Relaxed point defects in MgSi23 (Pm-3n)

Each is one defect in a periodic cell, named by the atoms that it adds and removes. Nearby atoms may have rearranged, and its site needn't be the most stable one. Unless it was free, the lattice is the bulk crystal's, which may come from another functional.

In in place of one Mg atom (InMgSi46), relaxed in r2SCAN:
48
Lattice="10.193 0 0 0 10.193 0 0 0 10.193" pbc="T T T"
In 0 0 0
Si 3.145 1.196 0
Si 7.048 1.196 0
Si 5.097 2.55 0
Si 5.097 7.643 0
Si 3.145 8.997 0
Si 7.048 8.997 0
Si 0 3.145 1.196
Si 0 7.048 1.196
Si 1.874 1.874 1.874
Si 8.32 1.874 1.874
Si 1.874 8.32 1.874
Si 8.32 8.32 1.874
Si 5.097 3.906 1.959
Si 5.097 6.287 1.959
Si 0 5.097 2.55
Si 1.196 0 3.145
Si 8.997 0 3.145
Si 3.234 3.234 3.234
Si 6.959 3.234 3.234
Si 3.234 6.959 3.234
Si 6.959 6.959 3.234
Si 1.959 5.097 3.906
Si 8.234 5.097 3.906
Si 2.55 0 5.097
Si 7.643 0 5.097
Si 3.906 1.959 5.097
Si 6.287 1.959 5.097
Mg 5.097 5.097 5.097
Si 3.906 8.234 5.097
Si 6.287 8.234 5.097
Si 1.959 5.097 6.287
Si 8.234 5.097 6.287
Si 1.196 0 7.048
Si 8.997 0 7.048
Si 3.234 3.234 6.959
Si 6.959 3.234 6.959
Si 3.234 6.959 6.959
Si 6.959 6.959 6.959
Si 0 5.097 7.643
Si 5.097 3.906 8.234
Si 5.097 6.287 8.234
Si 1.874 1.874 8.32
Si 8.32 1.874 8.32
Si 1.874 8.32 8.32
Si 8.32 8.32 8.32
Si 0 3.145 8.997
Si 0 7.048 8.997

In in place of one Si atom (InMg2Si45), relaxed in r2SCAN:
48
Lattice="10.193 0 0 0 10.193 0 0 0 10.193" pbc="T T T"
Mg 0.124 0 0
Si 3.145 1.195 0
Si 7.034 1.192 0
Si 5.091 2.546 0
Si 5.091 7.647 0
Si 3.145 8.998 0
Si 7.034 9.001 0
Si 10.184 3.156 1.185
Si 10.184 7.037 1.185
Si 1.857 1.88 1.847
Si 8.311 1.88 1.842
Si 1.857 8.313 1.847
Si 8.311 8.313 1.842
Si 5.106 3.911 1.94
Si 5.106 6.282 1.94
Si 0.006 5.097 2.551
Si 1.078 0 3.001
Si 8.938 0 3.099
Si 3.24 3.249 3.216
Si 6.978 3.254 3.216
Si 3.24 6.944 3.216
Si 6.978 6.939 3.216
Si 1.952 5.097 3.902
Si 8.256 5.097 3.905
In 2.548 0 5.097
Si 7.645 0 5.097
Si 6.352 1.998 5.097
Si 4.019 2.095 5.097
Mg 4.973 5.097 5.097
Si 4.019 8.098 5.097
Si 6.352 8.195 5.097
Si 1.952 5.097 6.291
Si 8.256 5.097 6.288
Si 3.24 3.249 6.977
Si 6.978 3.254 6.977
Si 3.24 6.944 6.977
Si 6.978 6.939 6.977
Si 8.938 0 7.094
Si 1.078 0 7.192
Si 0.006 5.097 7.642
Si 1.857 1.88 8.346
Si 5.106 3.911 8.253
Si 5.106 6.282 8.253
Si 1.857 8.313 8.346
Si 8.311 1.88 8.351
Si 8.311 8.313 8.351
Si 10.184 3.156 9.008
Si 10.184 7.037 9.008
